Relaxed structures: P63/mmc C(0001) on I4/mcm AgAuF4(101)

13 cells of C(0001) on 2 of AgAuF4(101), with [5-4-10] along [1-1-1]; the film is strained by +3.8% and −2.9% in the plane and +0.3% along its normal. The learned potential PET-MAD placed the film on the substrate, for up to three pairs of terminations. DFT then relaxed up to 6 Å on each side of the interface, with the rest of the substrate held and the rest of the film rigid, and the same atoms of each slab alone.

The interface (Ag20Au20C104F80), relaxed in r2SCAN+rVV10:
224
Lattice="2.8116 6.0894 0 -8.4349 6.0894 0 0 0 53.76" pbc="T T F"
F -4.515 5.932 6.931
F -4.556 3.489 8.113
Au -5.535 5.15 8.319
F -6.518 6.805 8.581
F -1.239 1.208 9.273
F -3.776 7.201 9.408
Ag -2.948 2.689 9.516
Ag -5.597 8.77 9.542
F -3.827 10.412 9.734
F 1.744 4.805 10.466
F -3.679 4.741 10.605
Au -0.147 0.427 10.679
F 0.798 2.126 10.905
Au -2.783 6.441 10.858
F -1.874 8.133 11.12
F -1.893 2.547 11.809
F -4.676 8.577 11.824
Ag -5.685 4.155 12.018
Ag 0.029 4.105 12.074
F -7.523 5.782 12.149
F -1.77 5.68 12.336
F -4.697 6.143 13.11
F 0.963 6.199 13.107
Au -5.644 7.833 13.335
Au -0.024 7.868 13.338
F -3.819 3.446 13.557
F -6.583 9.524 13.57
F -0.983 3.865 14.337
F -3.795 9.954 14.337
Ag -2.812 5.487 14.601
Ag -5.623 11.576 14.601
F -6.606 7.109 14.865
F -0.983 7.109 14.865
F -0.983 1.41 15.615
F -3.795 7.5 15.615
Au 0 3.091 15.848
Au -2.812 9.181 15.848
F -4.64 4.773 16.082
F 0.983 4.773 16.082
F -1.828 5.163 16.831
F -4.64 11.252 16.831
Ag -5.623 6.785 17.095
Ag 0 6.785 17.095
F 0.983 2.318 17.359
F -1.828 8.408 17.359
F -1.828 2.708 18.109
F -4.64 8.798 18.109
Au -2.812 4.39 18.342
Au -5.623 10.479 18.342
F -3.795 6.071 18.576
F 1.828 6.071 18.576
F -6.606 6.461 19.325
F -0.983 6.461 19.325
Ag 0 1.994 19.589
Ag -2.812 8.083 19.589
F -3.795 3.616 19.853
F -6.606 9.706 19.853
F -0.983 4.006 20.603
F -3.795 10.096 20.603
Au -5.623 5.688 20.836
Au 0 5.688 20.836
F -4.64 7.369 21.07
F 0.983 7.369 21.07
F -7.452 7.759 21.819
F -1.828 7.759 21.819
Ag -2.812 3.292 22.083
Ag -5.623 9.382 22.083
F -4.64 4.915 22.347
F 0.983 4.915 22.347
F -1.828 5.305 23.097
F -4.64 11.394 23.097
Au 0 0.897 23.33
Au -2.812 6.986 23.33
F -0.983 2.578 23.564
F -3.795 8.667 23.564
F -3.795 2.968 24.313
F -6.606 9.057 24.313
Ag -5.623 4.59 24.577
Ag 0 4.59 24.577
F -3.795 6.213 24.841
F 1.828 6.213 24.841
F -6.606 6.603 25.591
F -0.983 6.603 25.591
Au -2.812 2.195 25.824
Au -5.623 8.284 25.824
F -1.828 3.876 26.058
F -4.64 9.965 26.058
F -4.64 4.266 26.807
F 0.983 4.266 26.807
Ag -2.812 5.889 27.071
Ag -5.623 11.978 27.071
F -1.828 1.421 27.335
F -4.64 7.511 27.335
F -7.445 7.915 28.081
F -1.839 7.899 28.077
Au 0.004 3.5 28.325
Au -2.786 9.584 28.321
F -6.557 5.184 28.564
F -0.997 5.167 28.572
F 1.712 5.689 29.329
Ag -5.563 7.213 29.569
Ag -0.033 7.293 29.573
F -3.745 5.676 29.717
F -3.739 8.765 29.817
F -0.956 2.717 29.851
F -6.579 9.262 30.495
Au -5.613 10.941 30.707
F -3.562 3.187 30.877
F -7.475 6.551 30.871
Au -2.579 4.877 31.077
F -1.601 6.569 31.252
F -4.524 10.105 32.041
Ag 0.102 2.366 32.094
Ag -2.712 8.667 32.103
F -1.416 4.056 32.418
F -3.855 6.855 32.975
F -6.258 8.313 33.201
F -5.136 4.597 33.349
Au -5.739 6.447 33.253
F -7.624 6.155 33.568
C -1.377 2.182 36.209
C -1.006 3.58 36.198
C -3.389 4.049 36.232
C 0.355 4.058 36.234
C -2.028 4.524 36.198
C 0.724 5.456 36.229
C -1.656 5.921 36.204
C -0.296 6.4 36.195
C 0.073 7.798 36.191
C -0.948 8.742 36.214
C -0.36 1.236 36.274
C 1.368 3.109 36.301
C -5.767 4.515 36.344
C -4.407 4.993 36.303
C 2.085 5.927 36.284
C -4.036 6.39 36.311
C -2.676 6.865 36.251
C -7.436 7.801 36.325
C -2.308 8.264 36.255
C -4.688 8.734 36.349
C -3.327 9.207 36.318
C -5.708 9.678 36.336
C -5.334 11.072 36.337
C -6.786 5.459 36.369
C -6.416 6.857 36.372
C -5.055 7.336 36.36
C -2.191 2.994 39.634
C -0.83 3.47 39.639
C -3.209 3.94 39.642
C -0.46 4.867 39.638
C -2.839 5.337 39.646
C -1.479 5.813 39.635
C 1.272 6.741 39.647
C -1.108 7.21 39.636
C 0.252 7.686 39.633
C -0.18 1.127 39.664
C 0.189 2.525 39.659
C -4.568 3.461 39.658
C -5.588 4.406 39.68
C 1.919 4.398 39.674
C 0.9 5.344 39.651
C -5.219 5.803 39.684
C -7.596 6.272 39.685
C -3.86 6.28 39.666
C -6.237 6.75 39.691
C -3.488 7.677 39.671
C -5.866 8.146 39.689
C -2.129 8.154 39.653
C -4.507 8.623 39.687
C -6.886 9.09 39.676
C -4.136 10.02 39.69
C -5.156 10.964 39.688
C -0.259 1.202 43.022
C -1.276 2.146 43.022
C -0.907 3.544 43.022
C -3.287 4.012 43.022
C 0.454 4.02 43.022
C -5.665 4.48 43.022
C -1.925 4.488 43.022
C -4.304 4.957 43.022
C -6.683 5.425 43.022
C 0.823 5.417 43.022
C -1.556 5.886 43.022
C 2.184 5.894 43.022
C -3.935 6.354 43.022
C -0.195 6.362 43.022
C -6.314 6.823 43.022
C -2.574 6.83 43.022
C -4.953 7.299 43.022
C -7.332 7.767 43.022
C 0.174 7.759 43.022
C -2.205 8.228 43.022
C -4.584 8.696 43.022
C -0.844 8.704 43.022
C -6.963 9.165 43.022
C -3.223 9.173 43.022
C -5.602 9.641 43.022
C -5.233 11.038 43.022
C -0.153 1.091 46.581
C 0.216 2.488 46.581
C -2.163 2.956 46.581
C -4.543 3.425 46.581
C -0.802 3.433 46.581
C -3.181 3.901 46.581
C -5.56 4.37 46.581
C 1.946 4.362 46.581
C -0.433 4.83 46.581
C -2.812 5.298 46.581
C 0.928 5.307 46.581
C -5.191 5.767 46.581
C -1.451 5.775 46.581
C -7.57 6.235 46.581
C -3.83 6.244 46.581
C -6.209 6.712 46.581
C 1.297 6.704 46.581
C -1.082 7.172 46.581
C -3.461 7.64 46.581
C 0.279 7.649 46.581
C -5.84 8.109 46.581
C -2.1 8.117 46.581
C -4.479 8.586 46.581
C -6.858 9.054 46.581
C -4.11 9.982 46.581
C -5.128 10.928 46.581
